Relaxed point defects in ZnPAlSe (P3m1)

Each is one defect in a periodic cell, named by the atoms that it adds and removes. Nearby atoms may have rearranged, and its site needn't be the most stable one. Unless it was free, the lattice is the bulk crystal's, which may come from another functional.

Al in place of one Zn atom (Al15P14Se14Zn13, charge +1), relaxed in r2SCAN+rVV10:
56
Lattice="-7.8169 -6.7697 0 -9.7711 3.3848 0 0 0 -12.9135" pbc="T T T"
Zn -11.768 -4.495 -12.894
Zn -1.935 -1.173 -12.899
Zn -13.653 -1.087 -12.897
Zn -9.826 -1.131 -12.896
Zn -5.834 -1.117 -12.895
Zn -7.827 2.216 -12.893
P -11.729 -4.511 -10.576
P -7.817 -4.511 -10.635
P -13.675 -1.122 -10.578
P -9.774 -1.128 -10.578
P -5.856 -1.128 -10.577
P -1.947 -1.135 -10.58
P -7.815 2.252 -10.576
Al -9.786 -5.648 -9.859
Al -15.615 -2.261 -9.859
Al -7.814 -2.231 -9.854
Al -11.724 -2.252 -9.84
Al -3.903 -2.251 -9.836
Al -9.766 1.13 -9.834
Al -5.861 1.131 -9.837
P -9.771 -5.64 -7.448
P -11.732 -2.257 -7.432
P -7.821 -2.262 -7.443
P -3.912 -2.254 -7.427
P -15.644 -2.25 -7.447
P -9.771 1.127 -7.425
P -5.865 1.13 -7.427
Al -11.726 -4.518 -6.727
Al -7.823 -4.518 -6.732
Al -13.686 -1.132 -6.729
Al -9.776 -1.137 -6.729
Al -5.869 -1.133 -6.724
Al -1.955 -1.132 -6.726
Al -7.82 2.258 -6.727
Se -11.722 -4.517 -4.272
Se -7.82 -4.511 -4.279
Se -13.682 -1.127 -4.275
Se -9.77 -1.13 -4.276
Se -5.865 -1.13 -4.269
Se -1.946 -1.126 -4.274
Se -7.815 2.268 -4.273
Zn -9.767 -5.639 -3.37
Zn -11.725 -2.256 -3.361
Zn -7.819 -2.26 -3.373
Zn -3.898 -2.253 -3.362
Zn -15.637 -2.241 -3.371
Zn -9.76 1.126 -3.359
Zn -5.865 1.135 -3.359
Se -11.75 -2.259 -0.973
Se -3.902 -2.234 -0.972
Se -9.761 1.112 -0.97
Se -5.87 1.131 -0.968
Se -9.758 -5.625 -0.949
Se -7.828 -2.276 -0.948
Se -15.65 -2.24 -0.947
Al -7.82 -4.518 -0.075

Se in place of one P atom (Al28P27Se29Zn28, charge +1), relaxed in r2SCAN+rVV10:
112
Lattice="0 -13.5393 0 -13.6796 3.3848 0 -5.8627 -3.3848 -12.9135" pbc="T T T"
P -9.781 -14.655 -10.591
Se -5.861 -14.667 -10.608
P -15.621 -11.271 -10.595
P -11.724 -11.283 -10.584
P -7.83 -11.278 -10.593
P -17.572 -7.893 -10.591
P -13.677 -7.901 -10.581
P -9.772 -7.897 -10.583
P -5.862 -7.898 -10.586
P -15.631 -4.513 -10.587
P -11.726 -4.514 -10.582
P -7.812 -4.529 -10.595
P -17.592 -1.143 -10.592
P -13.679 -1.128 -10.583
Al -13.669 -12.416 -9.851
Al -11.724 -9.027 -9.851
Al -7.819 -9.014 -9.851
Al -17.583 -5.629 -9.85
Al -13.679 -5.644 -9.853
Al -9.78 -5.647 -9.851
Al -15.624 -2.264 -9.852
Al -11.734 -2.263 -9.851
Al -17.473 -12.475 -9.814
Al -9.78 -12.403 -9.837
Al -5.861 -12.282 -9.813
Al -15.621 -9.02 -9.837
Al -5.862 -5.653 -9.839
Al -7.928 -2.322 -9.815
P -13.681 -12.414 -7.44
P -9.773 -12.412 -7.433
P -5.865 -12.415 -7.431
P -15.633 -9.026 -7.431
P -11.727 -9.028 -7.438
P -7.819 -9.028 -7.44
P -3.909 -9.026 -7.44
P -13.681 -5.643 -7.44
P -9.773 -5.643 -7.44
P -5.864 -5.648 -7.434
P -15.634 -2.259 -7.443
P -11.728 -2.258 -7.441
P -7.82 -2.261 -7.432
P -3.909 -2.259 -7.43
Al -15.625 -11.279 -6.722
Al -11.731 -11.281 -6.729
Al -7.828 -11.277 -6.722
Al -3.903 -11.277 -6.723
Al -13.677 -7.895 -6.728
Al -9.775 -7.899 -6.731
Al -5.865 -7.905 -6.723
Al -15.633 -4.514 -6.73
Al -11.729 -4.514 -6.73
Al -7.82 -4.529 -6.721
Al -3.909 -4.528 -6.721
Al -13.682 -1.13 -6.73
Al -9.785 -1.125 -6.722
Al -5.866 -1.132 -6.719
Se -11.721 -11.28 -4.285
Se -7.813 -11.286 -4.283
Se -3.911 -11.284 -4.282
Se -13.681 -7.894 -4.277
Se -9.765 -7.899 -4.285
Se -5.865 -7.902 -4.28
Se -1.961 -7.895 -4.284
Se -11.721 -4.508 -4.286
Se -7.811 -4.518 -4.282
Se -3.907 -4.513 -4.282
Se -13.68 -1.126 -4.286
Se -9.768 -1.13 -4.283
Se -5.867 -1.13 -4.285
Se -1.955 -1.133 -4.282
Zn -1.956 -12.414 -3.364
Zn -11.72 -9.021 -3.367
Zn -3.912 -9.026 -3.35
Zn -13.679 -5.628 -3.37
Zn -9.768 -5.641 -3.358
Zn -11.728 -2.249 -3.354
Zn -13.672 1.129 -3.359
Zn -9.768 1.127 -3.355
Zn -5.862 -12.412 -3.344
Zn -7.817 -9.032 -3.346
Zn -5.857 -5.646 -3.343
Zn -1.95 -5.639 -3.348
Zn -7.821 -2.267 -3.343
Zn -3.912 -2.258 -3.348
Se -5.869 -12.42 -0.961
Se -1.982 -12.425 -0.966
Se -11.697 -9.046 -0.968
Se -7.81 -9.035 -0.961
Se -3.909 -9.027 -0.964
Se -13.676 -5.607 -0.971
Se -9.767 -5.642 -0.97
Se -5.866 -5.645 -0.96
Se -1.958 -5.635 -0.962
Se -11.726 -2.253 -0.967
Se -7.818 -2.262 -0.961
Se -3.915 -2.26 -0.964
Se -13.679 1.123 -0.971
Se -9.767 1.123 -0.968
Zn -13.677 -7.894 -0.231
Zn -7.821 -11.289 0
Zn -3.933 -11.273 -0.01
Zn -9.749 -7.889 -0.018
Zn -5.862 -7.9 -0.002
Zn -1.97 -7.886 -0.013
Zn -11.703 -4.502 -0.012
Zn -7.818 -4.516 0.001
Zn -3.918 -4.513 0
Zn -0.001 -4.516 -0.006
Zn -1.956 -1.151 -0.018
Zn -9.771 -1.131 -0.006
Zn -5.867 -1.137 0.001
Zn -11.724 2.228 -0.012

P in place of one Se atom (Al28P29Se27Zn28, charge -1), relaxed in r2SCAN+rVV10:
112
Lattice="0 -13.5393 0 -13.6796 3.3848 0 -5.8627 -3.3848 -12.9135" pbc="T T T"
P -9.764 -14.668 -10.584
P -5.86 -14.667 -10.593
P -15.637 -11.286 -10.583
P -11.721 -11.286 -10.578
P -7.81 -11.284 -10.581
P -17.59 -7.9 -10.583
P -13.682 -7.902 -10.583
P -9.77 -7.899 -10.579
P -5.861 -7.893 -10.579
P -15.637 -4.512 -10.585
P -11.723 -4.512 -10.588
P -7.812 -4.507 -10.588
P -17.586 -1.124 -10.584
P -13.679 -1.127 -10.584
Al -13.676 -5.639 -9.859
Al -9.767 -5.636 -9.855
Al -11.72 -2.257 -9.854
Al -17.592 -12.408 -9.833
Al -13.68 -12.41 -9.847
Al -9.763 -12.414 -9.843
Al -5.86 -12.418 -9.833
Al -15.636 -9.029 -9.844
Al -11.725 -9.027 -9.848
Al -7.815 -9.027 -9.845
Al -17.588 -5.643 -9.845
Al -5.862 -5.634 -9.844
Al -15.633 -2.254 -9.848
Al -7.81 -2.253 -9.836
P -13.682 -12.407 -7.432
P -9.764 -12.416 -7.429
P -5.864 -12.427 -7.433
P -15.642 -9.032 -7.429
P -11.727 -9.03 -7.431
P -7.818 -9.032 -7.43
P -3.909 -9.032 -7.429
P -13.679 -5.642 -7.439
P -9.767 -5.642 -7.438
P -5.865 -5.638 -7.429
P -15.641 -2.256 -7.432
P -11.724 -2.252 -7.436
P -7.806 -2.252 -7.436
P -3.922 -2.251 -7.433
Al -15.65 -11.293 -6.703
Al -11.721 -11.291 -6.72
Al -7.804 -11.293 -6.703
Al -3.925 -11.293 -6.702
Al -13.688 -7.902 -6.724
Al -9.771 -7.898 -6.723
Al -5.865 -7.896 -6.718
Al -15.637 -4.513 -6.721
Al -11.723 -4.511 -6.726
Al -7.819 -4.498 -6.705
Al -3.913 -4.499 -6.703
Al -13.683 -1.127 -6.724
Al -9.759 -1.138 -6.705
Al -5.866 -1.131 -6.597
Se -11.713 -11.283 -4.275
Se -7.794 -11.281 -4.266
Se -3.926 -11.28 -4.264
Se -13.682 -7.897 -4.277
Se -9.773 -7.9 -4.276
Se -5.866 -7.886 -4.27
Se -1.959 -7.895 -4.273
Se -11.725 -4.512 -4.276
Se -7.828 -4.499 -4.268
Se -3.894 -4.497 -4.265
Se -13.678 -1.127 -4.276
Se -9.762 -1.143 -4.266
P -5.859 -1.133 -4.281
Se -1.952 -1.146 -4.265
Zn -5.859 -12.58 -3.393
Zn -1.969 -12.422 -3.363
Zn -13.681 -5.638 -3.351
Zn -5.861 -5.613 -3.359
Zn -7.673 -2.174 -3.392
Zn -4.042 -2.172 -3.394
Zn -9.746 1.121 -3.362
Zn -11.728 -9.026 -3.348
Zn -7.814 -9.035 -3.347
Zn -3.917 -9.033 -3.344
Zn -9.761 -5.639 -3.349
Zn -1.958 -5.631 -3.343
Zn -11.717 -2.248 -3.347
Zn -13.673 1.135 -3.349
Se -5.863 -12.411 -0.976
Se -1.96 -12.407 -0.971
Se -11.729 -9.032 -0.962
Se -7.819 -9.029 -0.958
Se -3.903 -9.025 -0.956
Se -13.681 -5.638 -0.963
Se -9.77 -5.646 -0.961
Se -5.864 -5.648 -0.964
Se -1.959 -5.632 -0.955
Se -11.73 -2.256 -0.958
Se -7.818 -2.261 -0.974
Se -3.901 -2.258 -0.978
Se -13.679 1.133 -0.961
Se -9.768 1.123 -0.968
Zn -7.808 -11.297 -0.007
Zn -3.924 -11.291 -0.004
Zn -0.008 -11.285 -0.008
Zn -9.776 -7.902 -0.002
Zn -5.862 -7.903 0.001
Zn -1.954 -7.888 0.001
Zn -11.722 -4.516 -0.002
Zn -7.816 -4.505 -0.007
Zn -3.92 -4.497 -0.002
Zn -0.003 -4.506 0.001
Zn -9.758 -1.138 -0.009
Zn -5.859 -1.133 -0.018
Zn -1.967 -1.127 -0.009
Zn -11.719 2.245 -0.004
